Relaxed structures from a DFT study of Ag on Al's site in AlN (P63mc)

They can include metastable forms and reference structures, such as a clean host or a free molecule. Learned potentials proposed many of the starting structures, and made any amorphous part.

A periodic cell (AgAl149N150, charge -2), relaxed in HSE06:
300
Lattice="15.5237 0 0 -7.7618 13.4439 0 0 0 14.9044" pbc="T T T"
Al -0.005 1.79 -0.001
Al 3.104 1.796 0.003
Al 6.214 1.79 -0.001
Al -1.544 4.489 0.005
Al 1.555 4.48 0.003
Al 4.654 4.48 0.003
Al 7.752 4.489 0.005
Al -3.103 7.169 0
Al -0.003 7.158 0.005
Al 3.104 7.176 -0.001
Al 6.211 7.158 0.005
Al 9.312 7.169 0
Al -4.658 9.861 0
Al -6.199 12.552 0.005
Al -3.117 12.552 0.005
Ag 3.104 12.548 0.122
N 0.001 1.794 1.902
N 3.104 1.796 1.903
N 6.208 1.793 1.902
N 9.308 1.803 1.907
N 12.424 1.803 1.907
N -1.546 4.486 1.906
N 1.554 4.48 1.903
N 4.654 4.48 1.903
N 7.754 4.486 1.906
N 10.866 4.484 1.9
N -3.105 7.17 1.901
N -0.001 7.162 1.906
N 3.104 7.169 1.902
N 6.209 7.162 1.906
N 9.313 7.17 1.901
N 1.545 9.849 1.908
N 4.663 9.849 1.907
N -4.658 9.86 1.901
N -1.555 9.858 1.9
N 7.763 9.858 1.9
N -0.012 12.547 1.908
N 6.221 12.547 1.907
N -6.202 12.552 1.906
N -3.113 12.552 1.906
N 3.104 12.548 2.363
Al 1.55 0.898 2.485
Al 4.658 0.898 2.485
Al 7.771 0.891 2.482
Al 10.866 0.914 2.521
Al 13.961 0.891 2.482
Al 0 3.584 2.485
Al 3.104 3.585 2.487
Al 6.209 3.584 2.485
Al 9.311 3.586 2.482
Al 12.421 3.586 2.482
Al -1.553 6.274 2.488
Al 1.553 6.275 2.485
Al 4.655 6.275 2.485
Al 7.761 6.274 2.488
Al 10.866 6.272 2.481
Al -3.104 8.964 2.481
Al 0 8.96 2.482
Al 3.104 8.974 2.482
Al 6.208 8.96 2.482
Al 9.312 8.964 2.481
Al 1.537 11.643 2.521
Al 4.671 11.643 2.521
Al -4.658 11.652 2.488
Al -1.555 11.653 2.482
Al 7.763 11.653 2.482
N 1.555 0.898 4.385
N 4.654 0.898 4.385
N 7.758 0.898 4.388
N 13.974 0.898 4.388
N 10.866 0.965 4.434
N 0.002 3.587 4.385
N 3.104 3.585 4.386
N 6.206 3.587 4.385
N 9.307 3.6 4.384
N 12.425 3.6 4.384
N -1.555 6.275 4.386
N 1.552 6.271 4.385
N 4.657 6.271 4.385
N 7.763 6.275 4.386
N 10.866 6.278 4.382
N -0.01 8.95 4.384
N 6.219 8.95 4.384
N -3.108 8.961 4.382
N 3.104 8.959 4.388
N 9.317 8.961 4.382
N -4.658 11.65 4.386
N -1.569 11.65 4.384
N 1.493 11.618 4.434
N 4.716 11.618 4.434
N 7.778 11.65 4.384
Al 3.104 12.548 4.825
Al 0 1.793 4.966
Al 3.104 1.793 4.97
Al 6.209 1.793 4.966
Al 9.307 1.808 4.978
Al 12.425 1.808 4.978
Al -1.551 4.485 4.969
Al 1.552 4.481 4.97
Al 4.656 4.481 4.97
Al 7.759 4.485 4.969
Al 10.866 4.483 4.965
Al -3.106 7.171 4.969
Al -0.003 7.167 4.969
Al 3.104 7.17 4.966
Al 6.211 7.167 4.969
Al 9.315 7.171 4.969
Al 1.542 9.846 4.978
Al 4.666 9.846 4.978
Al -4.658 9.858 4.969
Al -1.554 9.858 4.965
Al 7.762 9.858 4.965
Al -6.206 12.548 4.969
Al -3.109 12.548 4.969
Al -0.017 12.546 4.978
Al 6.225 12.546 4.978
N 3.104 12.548 6.803
N 0.007 1.797 6.863
N 3.104 1.794 6.868
N 6.201 1.797 6.863
N 9.302 1.803 6.872
N 12.43 1.803 6.872
N -1.55 4.485 6.867
N 1.553 4.481 6.868
N 4.655 4.481 6.868
N 7.758 4.485 6.867
N 10.866 4.486 6.863
N -3.106 7.171 6.868
N -0.002 7.166 6.867
N 3.104 7.161 6.863
N 6.21 7.166 6.867
N 9.314 7.171 6.868
N 1.549 9.844 6.872
N 4.66 9.844 6.872
N -4.658 9.858 6.868
N -1.557 9.857 6.863
N 7.765 9.857 6.863
N -6.206 12.549 6.867
N -3.11 12.549 6.867
N -0.016 12.553 6.872
N 6.224 12.553 6.872
Al 7.756 0.9 7.447
Al 10.866 0.884 7.412
Al 13.976 0.9 7.447
Al 3.104 8.957 7.447
Al 1.562 11.658 7.412
Al 4.646 11.658 7.412
Al 1.552 0.897 7.454
Al 4.656 0.897 7.454
Al 0 3.585 7.454
Al 3.104 3.585 7.456
Al 6.209 3.585 7.454
Al 9.313 3.589 7.453
Al 12.419 3.589 7.453
Al -1.553 6.274 7.456
Al 1.552 6.274 7.454
Al 4.657 6.274 7.454
Al 7.761 6.274 7.456
Al 10.866 6.273 7.456
Al -3.105 8.963 7.456
Al -0.004 8.961 7.453
Al 6.212 8.961 7.453
Al 9.313 8.963 7.456
Al -4.658 11.652 7.456
Al -1.556 11.65 7.453
Al 7.764 11.65 7.453
N 1.553 0.897 9.35
N 4.655 0.897 9.35
N 7.753 0.901 9.333
N 10.866 0.896 9.316
N 13.979 0.901 9.333
N 0 3.586 9.35
N 6.208 3.586 9.35
N 9.314 3.594 9.343
N 12.418 3.594 9.343
N 1.551 6.273 9.35
N 4.657 6.273 9.35
N -0.008 8.959 9.343
N 3.104 8.953 9.333
N 6.216 8.959 9.343
N -1.56 11.647 9.343
N 7.768 11.647 9.343
N 1.552 11.652 9.316
N 4.656 11.652 9.316
N 3.104 3.585 9.352
N -1.554 6.274 9.352
N 7.762 6.274 9.352
N 10.866 6.275 9.354
N -3.106 8.962 9.354
N 9.314 8.962 9.354
N -4.658 11.651 9.352
Al -0.003 1.791 9.94
Al 3.104 1.791 9.94
Al 6.211 1.791 9.94
Al 9.314 1.79 9.916
Al 12.418 1.79 9.916
Al -1.555 4.48 9.941
Al 1.551 4.482 9.94
Al 4.658 4.482 9.94
Al 7.763 4.48 9.941
Al 10.866 4.478 9.944
Al -3.105 7.17 9.943
Al 0 7.173 9.941
Al 3.104 7.173 9.94
Al 6.209 7.173 9.941
Al 9.313 7.17 9.943
Al -4.658 9.86 9.943
Al -1.55 9.861 9.944
Al 1.554 9.861 9.916
Al 4.654 9.861 9.916
Al 7.758 9.861 9.944
Al -6.212 12.547 9.941
Al -3.103 12.547 9.941
Al 0.002 12.549 9.916
Al 3.104 12.548 9.923
Al 6.206 12.549 9.916
N 0.005 1.796 11.834
N 3.104 1.793 11.836
N 6.203 1.796 11.834
N 9.297 1.799 11.794
N 12.435 1.799 11.794
N -1.551 4.483 11.834
N 1.552 4.481 11.836
N 4.656 4.481 11.836
N 7.759 4.483 11.834
N 10.866 4.479 11.84
N -3.106 7.17 11.839
N -0.001 7.168 11.834
N 3.104 7.164 11.834
N 6.209 7.168 11.834
N 9.314 7.17 11.839
N 1.555 9.841 11.794
N 4.653 9.841 11.794
N -4.658 9.859 11.839
N -1.551 9.861 11.84
N 7.759 9.861 11.84
N -6.208 12.549 11.834
N -3.107 12.549 11.834
N 3.104 12.548 11.807
N -0.014 12.559 11.794
N 6.223 12.56 11.794
Al 1.55 0.895 12.424
Al 4.658 0.895 12.424
Al 7.769 0.892 12.413
Al 10.866 0.908 12.417
Al 13.963 0.892 12.413
Al -0.002 3.584 12.424
Al 3.104 3.585 12.423
Al 6.211 3.584 12.424
Al 9.313 3.571 12.432
Al 12.419 3.571 12.432
Al -1.551 6.273 12.426
Al 1.552 6.276 12.424
Al 4.657 6.276 12.424
Al 7.759 6.273 12.426
Al 10.866 6.269 12.429
Al -3.101 8.965 12.429
Al 0.012 8.969 12.432
Al 3.104 8.972 12.413
Al 6.196 8.969 12.432
Al 9.309 8.965 12.429
Al 1.542 11.646 12.417
Al 4.666 11.646 12.417
Al -4.658 11.654 12.426
Al -1.541 11.66 12.432
Al 7.749 11.66 12.432
N 10.866 1.186 14.211
N 1.301 11.507 14.211
N 4.907 11.507 14.211
N 1.558 0.902 14.323
N 4.651 0.902 14.323
N 7.752 0.902 14.313
N 13.98 0.902 14.313
N 0.007 3.588 14.323
N 3.104 3.585 14.32
N 6.201 3.588 14.323
N 9.284 3.624 14.324
N 12.448 3.624 14.324
N -1.552 6.273 14.322
N 1.554 6.266 14.323
N 4.654 6.266 14.323
N 7.76 6.273 14.322
N 10.866 6.277 14.324
N -0.019 8.918 14.324
N 6.227 8.918 14.324
N -3.108 8.962 14.324
N 3.104 8.952 14.313
N 9.316 8.962 14.324
N -4.658 11.653 14.322
N -1.601 11.659 14.324
N 7.809 11.659 14.324
Al 9.32 1.804 14.899
Al 12.412 1.804 14.899
Al 10.866 4.47 14.897
Al -1.543 9.865 14.897
Al 1.539 9.859 14.899
Al 4.67 9.859 14.899
Al 7.751 9.865 14.897
Al -0.007 12.537 14.899
Al 6.215 12.537 14.899

A periodic cell (AgAl149N150, net moment 2 μB), relaxed in DD-r2SCAN (23.6% exact exchange):
300
Lattice="15.468 0 0 -7.734 13.3956 0 0 0 14.8518" pbc="T T T"
Al 3.093 1.786 0
Al -1.533 4.485 0.003
Al 1.549 4.46 0
Al 4.637 4.46 0
Al 7.72 4.485 0.003
Al -0.003 7.131 0.003
Al 3.093 7.127 0.001
Al 6.189 7.131 0.003
Al -4.641 9.824 -0.001
Al 1.537 9.763 0.017
Al 4.65 9.762 0.017
Al -6.179 12.505 0.001
Al -3.102 12.505 0.001
Al -0.036 12.517 0.012
Al 6.222 12.517 0.012
N -0.001 1.785 1.891
N 3.093 1.785 1.891
N 6.188 1.785 1.891
N 9.276 1.796 1.893
N 12.378 1.796 1.893
N -1.541 4.47 1.895
N 1.548 4.462 1.892
N 4.638 4.462 1.892
N 7.727 4.47 1.895
N 10.827 4.469 1.889
N -3.092 7.146 1.891
N 0.001 7.139 1.895
N 3.093 7.139 1.894
N 6.186 7.139 1.895
N 9.279 7.146 1.891
N -4.641 9.825 1.891
N -1.545 9.823 1.892
N 1.544 9.808 1.902
N 4.642 9.808 1.902
N 7.732 9.823 1.892
N -6.186 12.503 1.892
N -3.095 12.503 1.892
N -0.002 12.502 1.897
N 6.188 12.502 1.897
N 3.093 12.488 2.106
Al 1.546 0.893 2.475
Al 4.64 0.893 2.475
Al 7.737 0.896 2.479
Al 10.827 0.932 2.491
Al 13.918 0.896 2.479
Al 0.001 3.571 2.476
Al 3.093 3.57 2.477
Al 6.186 3.571 2.476
Al 9.278 3.582 2.475
Al 12.377 3.582 2.475
Al 1.546 6.246 2.478
Al 4.64 6.246 2.478
Al -1.548 6.252 2.479
Al 7.734 6.252 2.479
Al 10.827 6.254 2.472
Al -3.095 8.931 2.474
Al -0.007 8.92 2.482
Al 3.093 8.921 2.489
Al 6.193 8.92 2.482
Al 9.281 8.931 2.474
Al -4.641 11.609 2.477
Al -1.553 11.608 2.479
Al 1.515 11.581 2.506
Al 4.672 11.581 2.506
Al 7.74 11.608 2.479
N 1.547 0.892 4.366
N 4.64 0.892 4.366
N 7.734 0.892 4.37
N 10.827 0.903 4.381
N 13.921 0.892 4.37
N 0 3.571 4.367
N 3.093 3.57 4.367
N 6.186 3.571 4.367
N 9.279 3.576 4.367
N 12.375 3.576 4.367
N 1.546 6.249 4.368
N 4.64 6.249 4.368
N -1.548 6.252 4.369
N 7.734 6.252 4.369
N 10.827 6.254 4.364
N -3.095 8.931 4.366
N -0.003 8.927 4.372
N 3.093 8.927 4.377
N 6.189 8.927 4.372
N 9.281 8.931 4.366
N -4.641 11.609 4.367
N -1.549 11.609 4.368
N 1.534 11.599 4.391
N 4.652 11.599 4.391
N 7.736 11.609 4.369
Al 10.827 4.468 4.949
Al 3.093 12.501 4.945
Al 0.001 1.786 4.95
Al 3.093 1.785 4.951
Al 6.185 1.786 4.95
Al 9.277 1.791 4.956
Al 12.377 1.791 4.956
Al -1.546 4.466 4.95
Al 1.547 4.463 4.952
Al 4.64 4.463 4.952
Al 7.732 4.466 4.95
Al -3.095 7.145 4.951
Al -0.001 7.14 4.953
Al 3.093 7.138 4.954
Al 6.188 7.14 4.953
Al 9.281 7.145 4.951
Al -4.641 9.823 4.951
Al -1.549 9.822 4.953
Al 1.543 9.815 4.965
Al 4.643 9.815 4.965
Al 7.736 9.822 4.953
Al -6.186 12.503 4.952
Al -3.096 12.503 4.952
Al -0.007 12.503 4.961
Al 6.193 12.503 4.961
N 0.002 1.787 6.839
N 3.093 1.785 6.841
N 6.184 1.787 6.839
N 9.279 1.789 6.844
N 12.376 1.789 6.844
N -1.545 4.466 6.84
N 1.547 4.464 6.842
N 4.639 4.464 6.842
N 7.732 4.466 6.84
N 10.827 4.468 6.838
N -3.094 7.145 6.841
N 0 7.142 6.842
N 3.093 7.14 6.842
N 6.186 7.142 6.842
N 9.281 7.145 6.841
N -4.641 9.824 6.842
N -1.549 9.823 6.842
N 7.735 9.823 6.842
N -6.187 12.503 6.842
N -3.095 12.503 6.842
N -0.003 12.503 6.848
N 3.093 12.503 6.841
N 6.189 12.503 6.849
N 1.546 9.82 6.851
N 4.641 9.82 6.851
Al 1.547 0.893 7.426
Al 4.639 0.893 7.426
Al 7.73 0.895 7.424
Al 10.827 0.894 7.423
Al 13.924 0.895 7.424
Al 0 3.572 7.425
Al 3.093 3.571 7.426
Al 6.187 3.572 7.425
Al 9.281 3.577 7.423
Al 12.374 3.577 7.423
Al 1.546 6.249 7.427
Al 4.64 6.249 7.427
Al -1.548 6.251 7.425
Al 7.734 6.251 7.425
Al 10.827 6.253 7.426
Al -3.095 8.93 7.427
Al -0.004 8.927 7.427
Al 3.093 8.924 7.426
Al 6.19 8.927 7.427
Al 9.281 8.93 7.427
Al -4.641 11.609 7.426
Al -1.55 11.608 7.427
Al 1.547 11.61 7.427
Al 4.639 11.61 7.427
Al 7.737 11.608 7.427
N 1.547 0.893 9.316
N 4.639 0.893 9.316
N 7.729 0.895 9.309
N 10.827 0.896 9.316
N 13.925 0.895 9.309
N 0 3.572 9.315
N 3.093 3.571 9.317
N 6.186 3.572 9.315
N 9.28 3.58 9.309
N 12.374 3.58 9.309
N 1.546 6.249 9.316
N 4.64 6.249 9.316
N -1.548 6.253 9.314
N 7.734 6.253 9.314
N 10.827 6.254 9.317
N -3.094 8.931 9.318
N -0.004 8.928 9.314
N 3.093 8.923 9.311
N 6.191 8.928 9.314
N 9.281 8.931 9.318
N -4.641 11.609 9.317
N -1.55 11.608 9.316
N 1.548 11.611 9.322
N 4.638 11.611 9.322
N 7.736 11.608 9.316
Al 0.001 1.787 9.901
Al 3.093 1.785 9.901
Al 6.186 1.787 9.901
Al 9.274 1.794 9.888
Al 12.38 1.794 9.888
Al -1.547 4.467 9.899
Al 1.546 4.464 9.901
Al 4.64 4.464 9.901
Al 7.733 4.467 9.899
Al 10.827 4.467 9.901
Al -3.094 7.145 9.901
Al -0.001 7.142 9.9
Al 3.093 7.139 9.901
Al 6.187 7.142 9.9
Al 9.28 7.145 9.901
Al -4.641 9.824 9.902
Al -1.547 9.823 9.902
Al 1.547 9.815 9.888
Al 4.64 9.815 9.888
Al 7.734 9.823 9.902
Al -6.187 12.503 9.901
Al -3.095 12.503 9.901
Al -0.006 12.507 9.891
Al 3.093 12.51 9.905
Al 6.192 12.507 9.891
N 0.002 1.787 11.792
N 3.093 1.785 11.792
N 6.184 1.787 11.792
N 9.262 1.802 11.764
N 12.393 1.802 11.764
N -1.542 4.471 11.787
N 1.548 4.463 11.791
N 4.639 4.463 11.791
N 7.728 4.471 11.786
N 10.827 4.468 11.792
N -3.093 7.147 11.792
N 0.001 7.141 11.789
N 3.093 7.137 11.791
N 6.185 7.141 11.789
N 9.279 7.147 11.792
N -4.641 9.824 11.793
N -1.545 9.824 11.794
N 1.549 9.808 11.772
N 4.638 9.808 11.772
N 7.731 9.824 11.794
N -6.186 12.503 11.791
N -3.095 12.503 11.791
N -0.008 12.508 11.778
N 3.093 12.515 11.816
N 6.194 12.508 11.778
Al 1.532 11.595 12.333
Al 4.654 11.595 12.334
Al 1.546 0.893 12.376
Al 4.64 0.893 12.376
Al 7.736 0.898 12.37
Al 10.827 0.949 12.36
Al 13.918 0.898 12.37
Al -0.001 3.574 12.375
Al 3.093 3.571 12.375
Al 6.187 3.574 12.375
Al 9.275 3.581 12.378
Al 12.379 3.581 12.378
Al 1.546 6.247 12.375
Al 4.641 6.247 12.375
Al -1.546 6.253 12.375
Al 7.732 6.253 12.375
Al 10.827 6.254 12.377
Al -3.094 8.932 12.377
Al 0.001 8.925 12.375
Al 3.093 8.923 12.37
Al 6.186 8.925 12.375
Al 9.28 8.932 12.377
Al -4.641 11.61 12.375
Al -1.549 11.612 12.375
Al 7.735 11.612 12.375
N 10.827 1.193 14.18
N 1.364 11.472 14.204
N 4.823 11.471 14.204
N 1.547 0.894 14.268
N 4.639 0.894 14.268
N 7.737 0.899 14.266
N 13.917 0.899 14.267
N 0.003 3.575 14.268
N 3.093 3.569 14.267
N 6.183 3.575 14.268
N 9.253 3.627 14.266
N 12.402 3.627 14.266
N 1.546 6.244 14.268
N 4.64 6.244 14.268
N -1.544 6.26 14.266
N 7.731 6.26 14.266
N 10.827 6.264 14.267
N -3.095 8.934 14.268
N -0.013 8.902 14.267
N 3.093 8.911 14.267
N 6.2 8.902 14.267
N 9.281 8.934 14.268
N -4.641 11.61 14.267
N -1.565 11.61 14.267
N 7.751 11.61 14.267
Al 0 1.79 14.85
Al 6.186 1.79 14.85
Al 9.269 1.845 14.847
Al 12.385 1.845 14.847
Al 10.827 4.476 14.844
Al -3.093 7.148 14.85
Al 9.279 7.148 14.85
Al -1.546 9.821 14.85
Al 7.732 9.821 14.85
Ag 3.094 12.56 14.811

A periodic cell (AgAl149N150, charge -1, net moment 1 μB), relaxed in DD-r2SCAN (23.6% exact exchange):
300
Lattice="15.468 0 0 -7.734 13.3956 0 0 0 14.8518" pbc="T T T"
Al 3.093 1.79 0.001
Al -1.536 4.477 0.004
Al 1.55 4.463 0.001
Al 4.636 4.463 0.001
Al 7.722 4.477 0.004
Al -0.005 7.129 0.004
Al 6.191 7.129 0.004
Al -6.172 12.507 0.004
Al -3.11 12.507 0.004
N 0.002 1.788 1.893
N 3.093 1.789 1.894
N 6.184 1.788 1.893
N 9.272 1.797 1.898
N 12.382 1.797 1.898
N -1.541 4.47 1.898
N 1.548 4.464 1.894
N 4.637 4.464 1.894
N 7.726 4.47 1.898
N 10.827 4.467 1.892
N -3.093 7.144 1.893
N -0.001 7.136 1.898
N 3.093 7.141 1.893
N 6.187 7.136 1.898
N 9.279 7.144 1.893
N -4.641 9.825 1.893
N -1.549 9.823 1.892
N 1.541 9.811 1.898
N 4.645 9.811 1.898
N 7.735 9.823 1.892
N -6.181 12.506 1.898
N -3.101 12.506 1.898
N -0.014 12.504 1.898
N 6.2 12.504 1.898
N 3.093 12.503 2.124
Al 1.547 0.895 2.476
Al 4.639 0.895 2.476
Al 7.734 0.893 2.474
Al 10.827 0.929 2.486
Al 13.919 0.893 2.474
Al 0.001 3.572 2.476
Al 3.093 3.572 2.477
Al 6.185 3.572 2.476
Al 9.276 3.578 2.474
Al 12.377 3.578 2.474
Al 1.547 6.25 2.476
Al 4.639 6.25 2.476
Al -1.548 6.252 2.479
Al 7.733 6.252 2.479
Al 10.827 6.251 2.472
Al -3.094 8.931 2.472
Al -0.004 8.924 2.474
Al 3.093 8.932 2.474
Al 6.19 8.924 2.474
Al 9.28 8.931 2.472
Al -4.641 11.609 2.479
Al -1.555 11.61 2.474
Al 1.515 11.592 2.486
Al 4.671 11.592 2.486
Al 7.74 11.61 2.474
N 1.548 0.894 4.368
N 4.638 0.894 4.368
N 7.732 0.894 4.37
N 10.827 0.911 4.383
N 13.922 0.894 4.37
N 0.001 3.573 4.368
N 3.093 3.572 4.369
N 6.185 3.573 4.368
N 9.278 3.578 4.368
N 12.375 3.578 4.368
N 1.546 6.25 4.368
N 4.64 6.25 4.368
N -1.549 6.252 4.37
N 7.735 6.252 4.37
N 10.827 6.253 4.365
N -3.096 8.93 4.365
N -0.005 8.926 4.368
N 3.093 8.929 4.37
N 6.19 8.926 4.368
N 9.282 8.93 4.365
N -4.641 11.608 4.37
N -1.553 11.608 4.368
N 1.53 11.601 4.383
N 4.655 11.601 4.383
N 7.739 11.609 4.368
Al 0 1.787 4.949
Al 6.186 1.787 4.949
Al 10.827 4.467 4.949
Al 3.093 7.143 4.949
Al -1.549 9.823 4.949
Al 7.735 9.823 4.948
Al 3.093 12.503 4.928
Al 3.093 1.787 4.952
Al 9.277 1.791 4.954
Al 12.377 1.791 4.954
Al -1.547 4.467 4.95
Al 1.546 4.465 4.952
Al 4.639 4.465 4.952
Al 7.732 4.467 4.95
Al -3.095 7.145 4.95
Al -0.001 7.143 4.95
Al 6.187 7.143 4.95
Al 9.281 7.145 4.95
Al -4.641 9.822 4.95
Al 1.543 9.819 4.954
Al 4.643 9.819 4.954
Al -6.186 12.503 4.95
Al -3.096 12.503 4.95
Al -0.007 12.503 4.954
Al 6.192 12.503 4.954
N 0.002 1.788 6.839
N 3.093 1.787 6.842
N 6.183 1.788 6.839
N 9.278 1.789 6.843
N 12.376 1.789 6.843
N -1.546 4.466 6.841
N 1.547 4.465 6.842
N 4.639 4.465 6.842
N 7.732 4.466 6.841
N 10.827 4.468 6.839
N -3.095 7.145 6.842
N -0.001 7.143 6.841
N 3.093 7.141 6.839
N 6.187 7.143 6.841
N 9.281 7.145 6.842
N -4.641 9.823 6.842
N -1.55 9.822 6.839
N 1.545 9.82 6.843
N 4.641 9.82 6.843
N 7.735 9.822 6.839
N -6.186 12.503 6.841
N -3.096 12.503 6.841
N -0.004 12.503 6.843
N 3.093 12.503 6.828
N 6.19 12.503 6.843
Al 1.546 0.893 7.426
Al 4.64 0.893 7.426
Al 7.731 0.895 7.422
Al 10.827 0.89 7.421
Al 13.923 0.895 7.422
Al -0.001 3.572 7.426
Al 3.093 3.572 7.427
Al 6.186 3.572 7.426
Al 9.28 3.575 7.424
Al 12.373 3.575 7.424
Al -1.548 6.252 7.426
Al 1.546 6.251 7.426
Al 4.64 6.251 7.426
Al 7.733 6.252 7.426
Al 10.827 6.251 7.428
Al -3.094 8.931 7.428
Al -0.003 8.93 7.424
Al 3.093 8.928 7.422
Al 6.189 8.93 7.424
Al 9.28 8.931 7.428
Al -4.641 11.609 7.426
Al -1.549 11.608 7.424
Al 1.549 11.611 7.421
Al 4.637 11.611 7.421
Al 7.735 11.608 7.424
N 1.547 0.893 9.315
N 4.639 0.893 9.315
N 7.728 0.896 9.305
N 10.827 0.891 9.312
N 13.925 0.896 9.305
N 0 3.573 9.315
N 3.093 3.572 9.317
N 6.186 3.573 9.315
N 9.28 3.577 9.31
N 12.373 3.577 9.31
N -1.548 6.252 9.315
N 1.546 6.251 9.315
N 4.64 6.251 9.315
N 7.734 6.252 9.315
N 10.827 6.252 9.318
N -3.095 8.93 9.318
N -0.005 8.929 9.31
N 3.093 8.925 9.305
N 6.191 8.929 9.31
N 9.28 8.93 9.318
N -4.641 11.609 9.315
N -1.551 11.607 9.31
N 1.548 11.611 9.312
N 4.638 11.611 9.312
N 7.737 11.607 9.31
Al -0.001 1.786 9.902
Al 3.093 1.786 9.902
Al 6.187 1.786 9.902
Al 9.276 1.787 9.892
Al 12.377 1.787 9.892
Al -1.548 4.465 9.902
Al 1.546 4.466 9.902
Al 4.64 4.466 9.902
Al 7.734 4.465 9.902
Al 10.827 4.463 9.905
Al -3.094 7.144 9.904
Al -0.001 7.145 9.902
Al 3.093 7.145 9.902
Al 6.187 7.145 9.902
Al 9.28 7.144 9.904
Al -4.641 9.824 9.904
Al -1.546 9.825 9.905
Al 1.547 9.82 9.892
Al 4.639 9.82 9.892
Al 7.732 9.825 9.905
Al -6.188 12.502 9.902
Al -3.094 12.502 9.902
Al -0.004 12.505 9.892
Al 3.093 12.503 9.92
Al 6.189 12.505 9.892
N 0.004 1.789 11.791
N 3.093 1.787 11.791
N 6.182 1.789 11.791
N 9.264 1.795 11.767
N 12.39 1.795 11.767
N -1.544 4.468 11.788
N 1.547 4.465 11.791
N 4.639 4.465 11.791
N 7.73 4.468 11.788
N 10.827 4.464 11.795
N -3.094 7.144 11.794
N -0.001 7.14 11.788
N 3.093 7.139 11.791
N 6.187 7.14 11.788
N 9.28 7.144 11.794
N -4.641 9.824 11.794
N -1.546 9.824 11.795
N 1.546 9.805 11.767
N 4.64 9.805 11.767
N 7.732 9.824 11.795
N -6.184 12.505 11.788
N -3.098 12.505 11.788
N -0.017 12.512 11.767
N 3.093 12.503 11.82
N 6.202 12.512 11.767
Al 1.546 0.893 12.377
Al 4.639 0.893 12.377
Al 7.735 0.892 12.373
Al 10.827 0.926 12.38
Al 13.919 0.892 12.373
Al -0.001 3.573 12.377
Al 3.093 3.572 12.376
Al 6.187 3.573 12.377
Al 9.276 3.57 12.384
Al 12.378 3.57 12.384
Al 10.827 6.25 12.381
Al -1.546 6.251 12.378
Al 1.546 6.251 12.377
Al 4.64 6.251 12.377
Al 7.732 6.251 12.378
Al -3.093 8.931 12.381
Al 0.003 8.928 12.384
Al 3.093 8.933 12.373
Al 6.183 8.928 12.384
Al 9.279 8.931 12.381
Al -4.641 11.611 12.378
Al -1.548 11.614 12.384
Al 1.518 11.593 12.38
Al 4.668 11.593 12.38
Al 7.734 11.614 12.384
N 10.827 1.183 14.195
N 1.295 11.465 14.195
N 4.891 11.465 14.195
N 1.552 0.898 14.269
N 4.634 0.898 14.269
N 7.724 0.899 14.266
N 13.93 0.899 14.266
N 0.006 3.575 14.269
N 3.093 3.572 14.267
N 6.179 3.575 14.269
N 9.251 3.616 14.271
N 12.403 3.616 14.271
N 1.547 6.244 14.269
N 4.639 6.244 14.269
N -1.547 6.251 14.268
N 7.733 6.251 14.268
N 10.827 6.256 14.27
N -3.098 8.928 14.27
N -0.024 8.884 14.271
N 3.093 8.919 14.266
N 6.21 8.884 14.271
N 9.284 8.928 14.27
N -4.641 11.61 14.268
N -1.6 11.613 14.271
N 7.785 11.613 14.271
Al 9.27 1.819 14.848
Al 12.384 1.819 14.848
Al 10.827 4.462 14.845
Al -1.545 9.825 14.845
Al 1.523 9.798 14.848
Al 4.663 9.798 14.848
Al 7.731 9.825 14.845
Al -0.034 12.495 14.848
Ag 3.093 12.503 14.842
Al 6.22 12.495 14.848
Al 0.001 1.787 14.85
Al 6.185 1.787 14.85
Al -3.093 7.144 14.85
Al 3.093 7.143 14.85
Al 9.279 7.144 14.85
Al -4.641 9.825 14.85
